Relaxed crystal structures

WCrCo2B2 (Pmn21), relaxed in r2SCAN:
{"group": "Pmn2_1", "cell": {"a": 3.25, "b": 5.547, "c": 6.426}, "sites": [["W", "2a", 0, 0.7744, 0.175], ["Cr", "2a", 0, 0.279, 0.3238], ["Co", "2a", 0, 0.8942, 0.5603], ["Co", "2a", 0, 0.3979, 0.9423], ["B", "2a", 0, 0.5257, 0.6264], ["B", "2a", 0, 0.0162, 0.8745]]}

NbWCo2BC (Pmc21), relaxed in PBEsol:
{"group": "Pmc2_1", "cell": {"a": 3.22, "b": 6.581, "c": 5.683}, "sites": [["Nb", "2a", 0, 0.9287, 0.027], ["W", "2b", 0.5, 0.5741, 0.973], ["Co", "2a", 0, 0.3049, 0.1473], ["Co", "2b", 0.5, 0.1928, 0.8612], ["B", "2a", 0, 0.3783, 0.771], ["C", "2b", 0.5, 0.1311, 0.2355]]}
